Relaxed point defects in CaBi2B2O7 (Pnma)

Each is one defect in a periodic cell, named by the atoms that it adds and removes. Nearby atoms may have rearranged, and its site needn't be the most stable one. Unless it was free, the lattice is the bulk crystal's, which may come from another functional.

Si in place of one B atom (B31Bi32Ca16O112Si, atomic moments summing to 0.8 μB), relaxed in r2SCAN+rVV10:
192
Lattice="8.8565 0 10.8862 -8.8565 0 10.8862 8.8565 -12.4531 0" pbc="T T T"
O 5.221 -7.576 1.15
O 3.535 -4.722 1.205
O 1.188 -4.4 2.443
Ca 5.965 -9.371 2.479
Si 9.142 -11.361 2.672
B -0.44 -1.282 2.824
O 7.685 -7.776 2.934
Ca 3.084 -3.08 2.885
O 7.583 -11.136 3.023
Bi 2.959 -7.306 3.043
O 0.73 -0.521 2.997
O 10.087 -10.536 3.677
O -1.218 -1.459 3.91
O 5.267 -10.97 4.233
O 5.341 -7.722 4.203
O 3.576 -4.834 4.304
O 3.557 -1.339 4.315
Bi 7.363 -7.355 5.137
Bi 7.191 -11.42 5.259
O 3.226 -7.721 5.254
Ca -1.512 -3.147 5.338
O 1.111 -3.037 5.293
B 4.498 -10.979 5.4
B 4.588 -7.688 5.382
B 4.265 -4.718 5.476
B 4.253 -1.455 5.479
O 7.643 -9.384 5.603
O 5.626 -4.699 5.61
O 5.617 -1.487 5.612
Ca 10.385 -9.331 5.671
Bi 1.496 -5.062 5.75
O -3.226 -1.524 5.744
Bi 1.499 -1.027 5.826
O 5.202 -11.096 6.567
O 5.27 -7.56 6.553
O 3.511 -4.682 6.652
O 3.518 -1.464 6.672
O -0.91 -4.824 6.943
O 7.933 -4.734 6.925
O 9.667 -11.082 7.026
O 9.683 -7.596 7.039
O -0.904 -1.466 6.997
O 0.827 -7.566 7.078
Bi 5.912 -5.108 7.823
Bi 5.891 -1.055 7.807
Ca 5.858 -9.327 7.938
O 3.228 -9.346 7.999
O 12.117 -9.323 7.997
O 1.21 -4.683 7.958
O 1.221 -1.442 8.025
Bi -2.968 -1.124 7.953
B -0.146 -4.794 8.113
B 8.681 -4.772 8.106
B 8.988 -10.946 8.195
B 8.996 -7.706 8.207
B -0.146 -1.421 8.161
O 7.622 -10.922 8.337
B 0.142 -7.671 8.251
O 7.634 -7.742 8.333
O 5.597 -3.085 8.336
O -1.219 -7.745 8.389
O -3.117 -3.161 8.4
Ca 2.924 -3.093 8.407
Bi 11.772 -11.336 8.54
Bi 2.913 -7.314 8.462
Bi 11.755 -7.302 8.507
Bi 2.837 -11.385 8.566
O 0.851 -10.71 9.25
O -0.805 -4.929 9.295
O 7.982 -4.869 9.272
O -0.808 -1.298 9.348
O 8.1 -1.29 9.323
O 9.732 -10.901 9.381
O 9.742 -7.711 9.393
O 0.9 -7.634 9.426
O 5.337 -7.681 9.621
O 5.354 -10.934 9.694
O 14.102 -10.929 9.661
O -5.016 -1.385 9.662
O 3.567 -4.85 9.764
O 3.557 -1.313 9.751
O 10.186 -3.114 10.422
Bi 7.379 -11.323 10.549
Bi 16.175 -11.339 10.545
Bi 7.354 -7.271 10.524
Bi -1.54 -7.296 10.579
Ca -1.464 -3.139 10.623
Ca 7.321 -3.071 10.618
O 3.224 -10.874 10.706
O 12.013 -10.95 10.741
O 3.233 -7.682 10.687
O 12.052 -7.746 10.701
O 1.17 -3.122 10.712
B 4.594 -7.64 10.805
B 13.383 -10.968 10.856
B 4.586 -10.942 10.857
B 13.41 -7.689 10.854
B -4.548 -4.786 10.928
B 4.26 -4.755 10.934
B -4.505 -1.468 10.918
B 4.261 -1.464 10.907
O 5.618 -1.496 11.032
Bi -7.372 -1.026 10.982
O -1.298 -9.317 11.097
Ca 1.485 -9.273 11.073
O 7.674 -9.296 11.084
O -3.188 -4.752 11.083
O 5.622 -4.705 11.051
O -3.146 -1.515 11.143
Ca 10.318 -9.3 11.159
Bi 1.508 -5.152 11.199
Bi 10.366 -5.055 11.177
Bi 1.492 -1.102 11.21
O 0.63 -11.17 12.013
O 5.241 -11.076 12.047
O 14.074 -11.095 12.019
O 5.307 -7.494 11.959
O -5.346 -1.45 12.033
O 3.511 -4.777 12.115
O 3.514 -1.522 12.093
O 7.936 -4.671 12.331
O -0.897 -4.752 12.368
O -0.851 -1.525 12.405
O 9.676 -11.099 12.483
O 0.894 -7.609 12.545
O 9.733 -7.479 12.505
O 7.906 -1.56 12.469
Bi 5.951 -5.152 13.244
Ca 5.999 -9.245 13.324
Bi -2.89 -5.136 13.299
Bi 5.762 -1.157 13.305
Bi -2.837 -1.085 13.292
O 12.058 -9.334 13.433
O 3.501 -9.242 13.409
O 1.212 -4.725 13.419
O 1.26 -1.487 13.449
B -0.145 -4.759 13.549
B 8.695 -4.586 13.505
B 8.978 -10.971 13.644
B -0.098 -1.476 13.585
B 0.192 -7.696 13.711
B 9.038 -7.597 13.67
O 5.417 -3.177 13.725
O 7.62 -10.95 13.777
O 7.676 -7.639 13.788
O -3.251 -3.103 13.775
Bi 11.739 -11.351 13.925
Bi 2.948 -7.271 13.944
Ca 2.944 -3.154 13.861
Bi 3.286 -11.247 13.956
O -0.85 -4.866 14.712
O 8.042 -4.771 14.685
O -0.797 -1.347 14.748
O 9.721 -10.931 14.83
O 0.925 -7.613 14.897
O 9.783 -7.627 14.853
O 5.344 -10.892 15.12
O 5.381 -7.656 15.092
O 3.649 -1.372 15.228
O 3.559 -4.911 15.261
Bi 7.444 -11.317 16.033
Bi 7.376 -7.26 16.005
O 12.001 -10.95 16.147
O 3.263 -7.754 16.135
Ca -1.482 -3.109 16.101
O 1.155 -3.133 16.147
O 3.271 -10.972 16.196
B 4.632 -10.966 16.33
B 4.622 -7.68 16.266
B 4.259 -4.779 16.424
B 4.281 -1.498 16.432
O 7.728 -9.286 16.457
O 5.622 -4.744 16.549
Ca 10.332 -9.306 16.576
Bi 1.519 -1.112 16.629
Bi 1.499 -5.154 16.656
O 5.304 -7.564 17.441
O 5.344 -11.102 17.47
O 3.511 -4.75 17.604
O 3.485 -1.533 17.577
O 9.522 -11.135 17.812
O -0.959 -1.484 17.851
Bi 5.92 -5.19 18.755
O 1.193 -1.519 18.795
Ca 5.87 -9.31 18.851
O 1.186 -4.776 18.868
B 8.915 -10.906 19.01
B -0.158 -1.446 18.994
O 7.56 -10.932 19.218
Ca 2.875 -3.138 19.338
O 5.314 -7.676 20.564
O 3.649 -4.935 20.632

C in place of one B atom (B15Bi16CCa8O56, charge +1), loosely relaxed in r2SCAN+rVV10:
96
Lattice="-8.8565 0 5.4431 -8.8565 0 -5.4431 0 -12.4531 0" pbc="T T T"
O -9.748 -1.477 -3.955
O -9.756 -4.746 -3.946
O -8.157 -11.032 -3.784
O -8.036 -7.591 -3.842
Bi -11.776 -5.15 -3.053
Ca -11.821 -9.318 -2.96
Bi -11.761 -1.119 -3.042
O -5.591 -9.346 -2.892
O -7.637 -4.75 -2.911
O -7.634 -1.471 -2.904
B -9 -4.781 -2.77
B -8.999 -1.449 -2.773
B -8.713 -7.723 -2.671
C -8.711 -10.954 -2.635
O -9.99 -10.92 -2.482
O -10.076 -7.763 -2.527
O -12.097 -3.117 -2.54
Ca -5.925 -3.129 -2.456
Bi -5.76 -11.375 -2.396
Bi -5.946 -7.309 -2.382
O -7.956 -10.957 -1.568
O -9.68 -4.914 -1.597
O -9.692 -1.323 -1.607
O -7.959 -7.756 -1.493
O -3.592 -10.97 -1.275
O -12.363 -10.956 -1.23
O -12.388 -7.714 -1.232
O -3.525 -7.712 -1.227
O -14.115 -4.886 -1.113
O -5.257 -4.904 -1.116
O -14.116 -1.353 -1.103
O -5.234 -1.315 -1.138
Bi -1.531 -11.368 -0.366
Bi -10.377 -7.305 -0.338
Bi -1.512 -7.305 -0.327
Ca -10.346 -3.125 -0.266
Bi -10.437 -11.372 -0.153
O -5.669 -10.96 -0.195
O -14.508 -10.94 -0.202
O -14.504 -7.716 -0.193
O -5.641 -7.734 -0.189
O -16.54 -3.127 -0.175
O -7.661 -3.116 -0.207
Ca -1.486 -3.13 -0.244
B -13.149 -10.962 -0.074
B -4.301 -10.968 -0.057
B -13.142 -7.681 -0.054
B -4.279 -7.693 -0.049
B -4.56 -1.46 0.04
O -1.181 -9.354 0.122
B -13.431 -4.76 0.058
B -4.574 -4.773 0.054
B -13.421 -1.475 0.064
Ca -16.227 -9.308 0.22
O -10.044 -9.345 0.204
O -12.069 -4.726 0.195
O -3.211 -4.74 0.192
O -12.058 -1.483 0.197
O -3.198 -1.483 0.182
Ca -7.365 -9.313 0.264
Bi -16.184 -5.162 0.333
Bi -7.342 -5.147 0.33
Bi -16.176 -1.135 0.324
Bi -7.337 -1.11 0.316
O -12.463 -11.069 1.11
O -3.581 -11.061 1.083
O -12.459 -7.552 1.115
O -3.6 -7.572 1.123
O -14.185 -4.741 1.238
O -5.326 -4.745 1.233
O -14.173 -1.517 1.243
O -5.323 -1.508 1.209
O -9.753 -4.736 1.488
O -9.742 -1.515 1.482
O -8.04 -11.093 1.594
O -8.027 -7.56 1.605
Bi -11.761 -5.168 2.385
Bi -11.751 -1.164 2.423
Ca -11.786 -9.275 2.475
O -7.637 -4.719 2.528
O -7.625 -1.485 2.525
O -5.62 -9.349 2.552
B -9 -4.758 2.668
B -8.988 -1.48 2.66
B -8.733 -10.979 2.759
B -8.711 -7.676 2.775
O -10.101 -10.962 2.865
O -10.074 -7.699 2.913
O -12.107 -3.147 2.927
Bi -5.981 -11.364 3.038
Bi -5.941 -7.301 3.048
Ca -5.907 -3.124 2.969
O -9.681 -4.89 3.838
O -9.68 -1.364 3.828
O -7.993 -10.959 3.947
O -7.958 -7.706 3.953

C in place of one B atom (B15Bi16CCa8O56, charge -1), loosely relaxed in r2SCAN+rVV10:
96
Lattice="-8.8565 0 5.4431 -8.8565 0 -5.4431 0 -12.4531 0" pbc="T T T"
O -9.76 -4.753 -3.972
O -9.761 -1.496 -3.976
O -8.002 -10.796 -3.688
O -7.935 -7.843 -3.744
Bi -11.769 -5.15 -3.054
Bi -11.768 -1.11 -3.047
Ca -11.882 -9.329 -2.934
O -7.652 -4.755 -2.915
O -7.654 -1.496 -2.916
O -5.464 -9.34 -2.806
B -9.015 -4.789 -2.79
B -9.017 -1.458 -2.792
C -8.694 -10.175 -2.627
B -8.705 -8.422 -2.643
O -12.121 -3.123 -2.561
O -10.002 -10.715 -2.522
O -10.078 -7.929 -2.545
Ca -5.915 -3.124 -2.498
Bi -6.096 -11.302 -2.428
Bi -6.136 -7.37 -2.433
O -9.708 -4.881 -1.626
O -9.716 -1.361 -1.631
O -8.004 -10.666 -1.434
O -8 -7.95 -1.384
O -12.362 -11.017 -1.24
O -3.522 -10.995 -1.218
O -12.389 -7.666 -1.216
O -3.495 -7.701 -1.196
O -14.149 -4.88 -1.131
O -5.286 -4.817 -1.09
O -14.153 -1.36 -1.129
O -5.283 -1.406 -1.104
Bi -10.219 -7.354 -0.461
Bi -10.239 -11.314 -0.397
Bi -1.538 -11.37 -0.328
Bi -1.518 -7.319 -0.306
Ca -1.519 -3.124 -0.28
O -14.482 -10.99 -0.199
O -5.659 -11.013 -0.178
O -14.499 -7.675 -0.188
O -5.638 -7.662 -0.152
O -16.54 -3.128 -0.181
Ca -10.345 -3.122 -0.239
O -7.718 -3.123 -0.162
B -13.105 -11.048 -0.053
B -4.296 -11.024 -0.058
B -13.123 -7.621 -0.029
B -4.28 -7.647 -0.044
B -13.461 -4.744 0.038
B -13.458 -1.495 0.037
Ca -16.21 -9.331 0.106
O -1.15 -9.349 0.088
B -4.588 -4.736 0.067
B -4.587 -1.499 0.056
O -12.102 -4.694 0.17
O -3.226 -4.715 0.199
O -12.1 -1.539 0.166
O -3.226 -1.518 0.192
O -10.196 -9.335 0.301
Bi -16.229 -5.161 0.327
Bi -7.331 -5.154 0.319
Bi -16.228 -1.116 0.32
Bi -7.337 -1.101 0.308
Ca -7.232 -9.312 0.387
O -12.459 -11.18 1.127
O -3.619 -11.113 1.129
O -3.602 -7.537 1.145
O -12.495 -7.479 1.158
O -14.217 -4.725 1.212
O -14.213 -1.523 1.212
O -5.339 -1.506 1.239
O -5.335 -4.744 1.254
O -9.78 -4.745 1.484
O -9.777 -1.492 1.481
O -8.059 -11.132 1.579
O -8.051 -7.517 1.594
Bi -11.796 -5.176 2.344
Ca -11.813 -9.324 2.422
Bi -11.799 -1.092 2.353
O -7.653 -4.715 2.507
O -7.651 -1.509 2.505
O -5.661 -9.343 2.571
B -9.017 -4.759 2.655
B -9.016 -1.475 2.652
B -8.717 -11.025 2.764
B -8.715 -7.64 2.773
O -10.074 -10.978 2.931
O -10.071 -7.695 2.94
O -12.112 -3.125 2.863
Ca -5.934 -3.122 2.951
Bi -5.913 -11.389 3.056
Bi -5.902 -7.288 3.067
O -9.671 -4.879 3.839
O -9.674 -1.364 3.835
O -7.937 -11.018 3.929
O -7.935 -7.659 3.937

C in place of one B atom (B15Bi16CCa8O56, atomic moments summing to 0.8 μB), loosely relaxed in r2SCAN+rVV10:
96
Lattice="-8.8565 0 5.4431 -8.8565 0 -5.4431 0 -12.4531 0" pbc="T T T"
O -9.775 -4.736 -3.961
O -9.786 -1.498 -3.973
O -8.227 -10.979 -3.781
O -8 -7.584 -3.833
Bi -11.792 -1.087 -3.069
Ca -11.833 -9.315 -2.968
Bi -11.791 -5.119 -3.043
O -5.548 -9.401 -2.923
O -7.659 -4.743 -2.917
O -7.676 -1.582 -2.936
B -9.02 -4.761 -2.783
B -9.033 -1.498 -2.792
C -8.815 -10.923 -2.651
B -8.682 -7.716 -2.661
O -10.117 -11 -2.583
O -12.126 -3.106 -2.56
Bi -5.679 -11.524 -2.468
O -10.045 -7.764 -2.524
Ca -5.936 -3.149 -2.469
Bi -5.906 -7.4 -2.41
O -9.71 -4.869 -1.614
O -9.71 -1.347 -1.622
O -8.168 -10.853 -1.537
O -7.927 -7.745 -1.486
O -12.392 -10.977 -1.276
O -12.359 -7.709 -1.232
O -3.495 -7.667 -1.244
O -3.442 -10.791 -1.1
O -14.127 -4.884 -1.116
O -5.285 -4.893 -1.098
O -14.122 -1.358 -1.106
O -5.301 -1.382 -1.115
Bi -1.459 -11.316 -0.329
O -5.645 -11.038 -0.264
Bi -10.346 -7.326 -0.334
Bi -1.487 -7.291 -0.33
Ca -1.506 -3.117 -0.26
Bi -10.384 -11.364 -0.236
O -14.472 -10.967 -0.153
O -5.606 -7.785 -0.199
O -14.476 -7.715 -0.189
O -16.538 -3.14 -0.204
Ca -10.355 -3.094 -0.241
O -7.696 -3.119 -0.169
B -13.107 -10.964 -0.081
B -13.114 -7.676 -0.055
B -4.248 -7.692 -0.066
B -4.293 -10.965 -0.003
B -4.592 -1.473 0.047
B -13.444 -4.756 0.053
B -4.594 -4.766 0.066
B -13.44 -1.47 0.068
Ca -7.335 -9.356 0.212
O -10.038 -9.339 0.192
O -1.14 -9.306 0.181
O -12.084 -4.697 0.19
O -3.232 -4.713 0.196
O -12.079 -1.458 0.22
O -3.228 -1.469 0.153
Ca -16.176 -9.321 0.26
Bi -16.203 -5.169 0.333
Bi -7.348 -5.147 0.316
Bi -16.215 -1.15 0.323
Bi -7.351 -1.089 0.317
O -12.351 -11.03 1.057
O -3.566 -7.566 1.105
O -12.429 -7.548 1.114
O -3.718 -11.123 1.216
O -14.199 -4.752 1.232
O -5.347 -4.753 1.245
O -14.211 -1.538 1.235
O -5.33 -1.509 1.231
O -9.777 -4.724 1.485
O -9.729 -1.454 1.469
O -8.017 -11.087 1.601
O -7.984 -7.614 1.616
Bi -11.784 -5.142 2.384
Bi -11.772 -1.089 2.443
Ca -11.783 -9.303 2.492
O -7.657 -4.743 2.525
O -7.622 -1.486 2.528
O -5.581 -9.341 2.579
B -9.02 -4.762 2.661
B -8.988 -1.456 2.654
B -8.686 -10.97 2.779
B -8.681 -7.707 2.783
O -10.054 -10.948 2.915
O -10.043 -7.723 2.913
O -12.145 -3.12 2.915
Bi -5.934 -7.312 3.039
Ca -5.925 -3.124 2.971
Bi -5.896 -11.371 3.052
O -9.708 -4.883 3.83
O -9.666 -1.364 3.832
O -7.937 -10.935 3.961
O -7.931 -7.712 3.965

C in place of one B atom (B15Bi16CCa8O56, atomic moments summing to 0.8 μB), loosely relaxed in HSE06:
96
Lattice="-8.8565 0 5.4431 -8.8565 0 -5.4431 0 -12.4531 0" pbc="T T T"
O -9.818 -4.728 -3.972
O -9.828 -1.511 -3.983
O -8.205 -10.962 -3.764
O -7.95 -7.597 -3.806
Bi -11.805 -5.105 -3.072
Bi -11.812 -1.1 -3.089
Ca -11.81 -9.312 -2.985
O -5.542 -9.4 -2.919
O -7.712 -4.715 -2.926
O -7.727 -1.596 -2.943
B -9.068 -4.747 -2.798
B -9.078 -1.512 -2.808
O -10.085 -10.981 -2.575
C -8.79 -10.908 -2.641
B -8.635 -7.728 -2.642
O -12.151 -3.106 -2.574
O -9.992 -7.792 -2.509
Ca -5.973 -3.142 -2.451
Bi -5.663 -11.519 -2.445
Bi -5.879 -7.413 -2.393
O -9.762 -4.856 -1.638
O -9.761 -1.366 -1.647
O -8.157 -10.837 -1.529
O -7.881 -7.746 -1.473
O -12.347 -10.965 -1.275
O -3.453 -7.673 -1.259
O -12.317 -7.707 -1.24
O -3.393 -10.804 -1.122
O -14.18 -4.868 -1.092
O -5.335 -4.875 -1.077
O -14.177 -1.376 -1.077
O -5.341 -1.382 -1.098
Bi -10.368 -11.356 -0.251
Bi -1.434 -11.3 -0.345
O -5.586 -11.012 -0.279
Bi -10.328 -7.338 -0.349
Bi -1.47 -7.304 -0.347
Ca -10.394 -3.095 -0.26
Ca -1.548 -3.118 -0.285
O -14.423 -10.952 -0.158
O -5.553 -7.81 -0.212
O -14.427 -7.737 -0.196
O -16.555 -3.138 -0.185
O -7.704 -3.117 -0.163
B -13.064 -10.962 -0.087
B -13.071 -7.686 -0.068
B -4.202 -7.703 -0.085
B -4.237 -10.958 -0.024
B -4.639 -4.751 0.079
B -13.492 -4.741 0.068
B -13.489 -1.484 0.087
B -4.633 -1.48 0.058
Ca -7.296 -9.362 0.22
O -10.033 -9.337 0.179
O -1.12 -9.305 0.17
O -12.138 -4.675 0.2
O -3.284 -4.69 0.207
O -12.134 -1.49 0.228
O -3.276 -1.495 0.168
Ca -16.13 -9.324 0.286
Bi -7.364 -5.123 0.333
Bi -16.227 -1.158 0.342
Bi -7.366 -1.107 0.336
Bi -16.227 -5.144 0.356
O -12.311 -11.04 1.045
O -12.381 -7.563 1.091
O -3.518 -7.576 1.079
O -3.662 -11.108 1.189
O -14.245 -4.736 1.242
O -5.374 -1.507 1.235
O -5.388 -4.745 1.255
O -14.253 -1.534 1.253
O -9.817 -4.722 1.472
O -9.773 -1.466 1.459
O -7.952 -11.074 1.631
O -7.931 -7.635 1.64
Bi -11.808 -5.114 2.377
Bi -11.786 -1.104 2.42
Ca -11.744 -9.315 2.474
O -7.707 -4.718 2.512
O -7.673 -1.514 2.512
O -5.551 -9.339 2.597
B -9.063 -4.752 2.643
B -9.031 -1.471 2.638
B -8.631 -10.96 2.798
B -8.633 -7.726 2.797
O -9.992 -10.93 2.928
O -9.988 -7.752 2.923
O -12.146 -3.114 2.898
Ca -5.963 -3.118 2.981
Bi -5.876 -11.352 3.077
Bi -5.91 -7.329 3.056
O -9.754 -4.873 3.804
O -9.71 -1.376 3.808
O -7.885 -10.932 3.976
O -7.887 -7.723 3.977

Y in place of one Ca atom (B32Bi32Ca15O112Y, charge +1), relaxed in r2SCAN+rVV10:
192
Lattice="8.8565 0 10.8862 -8.8565 0 10.8862 8.8565 -12.4531 0" pbc="T T T"
O 5.288 -7.614 1.098
O 3.53 -4.737 1.239
Ca 5.876 -9.34 2.53
O 1.218 -1.481 2.53
B -0.145 -1.456 2.666
B 8.989 -10.972 2.776
O 7.63 -10.94 2.918
O 7.632 -7.742 2.918
Ca 2.946 -3.104 2.978
Bi 2.915 -7.31 3.065
O -0.831 -1.336 3.838
O 9.757 -10.982 3.938
O 5.323 -10.97 4.234
O 5.325 -7.71 4.233
O 3.591 -4.879 4.338
O 3.6 -1.311 4.324
Bi 7.343 -11.368 5.12
Bi 7.344 -7.313 5.12
Ca -1.488 -3.111 5.197
O 3.204 -7.719 5.273
O 1.182 -3.108 5.262
B 4.565 -11 5.409
B 4.566 -7.681 5.408
B 4.278 -4.756 5.507
B 4.282 -1.45 5.496
O 7.668 -9.34 5.615
O 5.641 -4.715 5.637
O -3.216 -1.51 5.636
Ca 10.316 -9.34 5.693
Bi 1.51 -5.125 5.773
Bi 1.508 -1.09 5.781
O 5.242 -11.129 6.583
O 5.244 -7.552 6.582
O 3.525 -4.739 6.687
O 3.529 -1.489 6.674
O -0.9 -4.736 6.938
O 7.958 -4.736 6.934
O -0.898 -1.49 6.934
O 9.675 -11.108 7.057
O 0.872 -7.589 7.091
O 9.676 -7.574 7.057
Bi 5.941 -5.127 7.838
Bi -2.916 -1.1 7.839
Bi 5.939 -1.091 7.833
Ca 5.902 -9.34 7.917
O 3.282 -9.339 7.957
O 12.091 -9.341 7.98
O 1.218 -4.733 7.983
O 1.219 -1.503 7.979
B -0.145 -4.773 8.116
B 8.711 -4.762 8.114
B -0.144 -1.463 8.113
B 8.995 -10.981 8.229
B 0.166 -7.731 8.247
B 8.996 -7.7 8.23
Bi 2.931 -11.358 8.447
O 7.631 -10.941 8.365
O -1.194 -7.741 8.365
O 7.632 -7.74 8.365
Bi 2.931 -7.322 8.447
O -3.242 -3.121 8.356
Ca 2.946 -3.111 8.418
O 5.615 -3.107 8.356
Bi 11.763 -11.358 8.502
Bi 11.764 -7.325 8.502
O -0.826 -4.906 9.288
O 8.026 -4.89 9.283
O -0.83 -1.334 9.283
O 8.031 -1.319 9.289
O 9.749 -10.955 9.408
O 0.927 -10.885 9.426
O 0.929 -7.794 9.426
O 9.75 -7.726 9.408
O 14.191 -10.938 9.642
O 5.309 -10.962 9.664
O 5.31 -7.719 9.664
O 3.596 -4.901 9.775
O -5.26 -1.325 9.774
O 3.597 -1.334 9.774
Bi 7.332 -11.366 10.551
Bi 16.183 -11.366 10.565
Bi -1.529 -7.313 10.566
Bi 7.333 -7.314 10.553
Ca -1.488 -3.116 10.628
Ca 7.369 -3.109 10.628
O 3.188 -10.872 10.687
O 12.077 -10.935 10.699
O 3.189 -7.809 10.687
O 12.079 -7.748 10.699
O 1.189 -3.109 10.696
O 10.046 -3.116 10.696
B 4.554 -10.959 10.838
B 13.439 -10.958 10.823
B 4.554 -7.722 10.839
B 13.441 -7.723 10.823
B -4.574 -4.768 10.945
B 4.284 -4.765 10.943
B -4.572 -1.46 10.943
B 4.283 -1.456 10.945
O -1.031 -9.339 11.015
O 7.628 -9.34 11.092
Ca 10.344 -9.34 11.144
O -3.211 -4.735 11.076
O 5.647 -4.723 11.074
O -3.209 -1.502 11.074
O 5.647 -1.489 11.076
Y 1.487 -9.34 11.161
Bi 1.515 -5.116 11.202
Bi 10.372 -5.136 11.222
Bi -7.34 -1.108 11.203
Bi 1.515 -1.088 11.222
O 5.212 -11.102 12.016
O 14.142 -11.066 11.986
O 5.212 -7.578 12.016
O 3.528 -4.731 12.119
O -5.328 -1.493 12.12
O 3.531 -1.487 12.125
O -0.902 -4.737 12.374
O 7.96 -4.719 12.374
O -0.896 -1.505 12.373
O 7.957 -1.489 12.374
O 0.795 -11.052 12.465
O 9.704 -11.116 12.498
O 0.797 -7.627 12.466
O 9.704 -7.564 12.499
O 3.057 -9.339 13.298
Ca 5.98 -9.34 13.314
Bi -2.917 -5.128 13.282
Bi 5.95 -5.126 13.278
Bi -2.907 -1.097 13.278
Bi 5.941 -1.095 13.282
O 1.216 -4.743 13.415
O 10.074 -4.708 13.422
O 1.219 -1.516 13.421
O 12.112 -9.339 13.468
B -0.147 -4.769 13.551
B 8.712 -4.747 13.554
B -0.144 -1.478 13.554
B 9.01 -10.998 13.663
B 0.134 -7.709 13.662
B 9.011 -7.682 13.664
O 7.647 -10.961 13.786
O 7.648 -7.72 13.786
O -3.246 -3.113 13.795
O 5.611 -3.112 13.795
Bi 2.937 -11.367 13.946
Bi 2.938 -7.313 13.947
Ca 2.945 -3.122 13.863
Bi 11.772 -11.369 13.951
O -0.833 -4.89 14.723
O 8.025 -4.878 14.723
O -0.831 -1.348 14.723
O 9.754 -10.974 14.848
O 0.902 -7.699 14.824
O 9.755 -7.707 14.849
O 5.32 -10.926 15.066
O 5.321 -7.754 15.066
O 3.599 -4.914 15.211
O 3.59 -1.347 15.223
Bi 7.333 -11.36 15.988
Bi 7.333 -7.32 15.988
O 3.213 -10.907 16.119
O 3.214 -7.774 16.12
Ca -1.487 -3.115 16.083
O 1.183 -3.119 16.148
O 12.059 -10.963 16.161
B 4.577 -10.952 16.253
B 4.578 -7.728 16.252
B 4.281 -4.776 16.382
B 4.277 -1.47 16.392
O 7.696 -9.34 16.492
O 5.644 -4.735 16.515
O -3.211 -1.491 16.515
Ca 10.333 -9.34 16.567
Bi 1.507 -5.136 16.668
Bi 1.511 -1.101 16.659
O 5.266 -11.089 17.416
O 5.267 -7.591 17.415
O 3.528 -4.739 17.56
O 3.525 -1.489 17.572
O -0.9 -1.491 17.824
O 9.727 -11.09 17.977
Bi 5.939 -5.136 18.719
Ca 5.923 -9.34 18.792
O 1.217 -4.721 18.866
O 1.219 -1.491 18.87
B -0.144 -1.453 19.002
B 9.021 -10.948 19.134
O 7.661 -10.939 19.251
Ca 2.947 -3.115 19.305
O 5.336 -7.742 20.528
O 3.596 -4.892 20.662

W in place of one Bi atom (B16Bi15Ca8O56W, atomic moments summing to 0.9 μB), loosely relaxed in r2SCAN+rVV10:
96
Lattice="-8.8565 0 5.4431 -8.8565 0 -5.4431 0 -12.4531 0" pbc="T T T"
O -9.235 -4.55 -4.338
O -8.023 -11.089 -3.81
O -8 -7.614 -3.804
O -9.71 -1.627 -3.831
Ca -11.806 -9.351 -3.002
B -8.902 -4.644 -3.003
Bi -11.751 -1.128 -3.031
O -5.599 -9.337 -2.888
O -7.525 -4.64 -2.854
Bi -11.911 -5.146 -2.842
B -8.72 -7.701 -2.657
O -7.625 -1.405 -2.675
B -8.713 -10.98 -2.647
B -8.994 -1.462 -2.636
O -10.078 -10.975 -2.517
O -10.083 -7.721 -2.546
Bi -5.995 -7.323 -2.464
O -12.223 -3.117 -2.452
Bi -5.968 -11.373 -2.404
Ca -5.826 -3.035 -2.294
O -9.821 -4.723 -2.006
O -7.961 -10.942 -1.466
O -7.977 -7.7 -1.467
O -9.728 -1.321 -1.501
O -12.381 -10.978 -1.224
O -3.489 -10.969 -1.202
O -12.379 -7.752 -1.245
O -3.496 -7.646 -1.24
O -5.04 -4.821 -1.055
O -5.157 -1.246 -1.093
O -14.223 -1.488 -0.978
O -14.481 -4.708 -0.928
Ca -1.534 -3.167 -0.422
Bi -10.373 -11.383 -0.317
Bi -1.459 -11.384 -0.322
Bi -10.359 -7.376 -0.308
Bi -1.472 -7.3 -0.317
Ca -10.438 -3.125 -0.278
O -14.491 -10.942 -0.166
O -5.629 -10.942 -0.197
O -14.479 -7.767 -0.157
O -5.639 -7.678 -0.227
O -7.512 -3.132 -0.204
B -13.118 -7.736 -0.06
B -4.274 -7.646 -0.076
B -13.13 -10.982 -0.041
B -4.268 -11.011 -0.042
O -12.225 -4.778 0.021
B -13.568 -4.699 0.089
B -13.443 -1.473 0.134
B -4.533 -1.436 0.095
O -10.004 -9.362 0.183
O -1.208 -9.346 0.196
B -4.448 -4.761 0.158
O -3.174 -1.563 0.248
O -12.077 -1.486 0.177
Ca -16.226 -9.358 0.27
Ca -7.327 -9.34 0.257
Bi -7.24 -5.184 0.252
Bi -7.346 -1.065 0.313
O -3.09 -4.738 0.398
W -16.097 -4.33 0.518
Bi -16.18 -1.421 0.498
O -3.61 -11.168 1.141
O -12.437 -11.092 1.125
O -12.405 -7.617 1.097
O -3.606 -7.563 1.109
O -5.323 -1.469 1.244
O -9.854 -4.829 1.258
O -5.286 -4.775 1.287
O -14.225 -4.617 1.33
O -14.092 -1.405 1.378
O -9.752 -1.551 1.465
O -8.015 -11.109 1.613
O -8.024 -7.6 1.617
O -7.749 -4.782 2.343
Bi -11.827 -5.18 2.375
B -9.113 -4.851 2.443
Bi -11.764 -1.067 2.395
Ca -11.819 -9.349 2.524
O -7.644 -1.442 2.506
O -5.636 -9.356 2.557
B -9.008 -1.457 2.645
B -8.708 -10.984 2.777
B -8.719 -7.75 2.779
O -10.071 -10.969 2.911
O -10.076 -7.784 2.916
O -12.037 -3.12 2.893
Ca -6.039 -3.096 2.909
Bi -5.962 -11.38 3.102
Bi -5.997 -7.351 3.111
O -9.876 -4.989 3.579
O -9.703 -1.318 3.808
O -7.967 -10.938 3.962
O -7.975 -7.797 3.964
O -7.954 -3.481 4.555
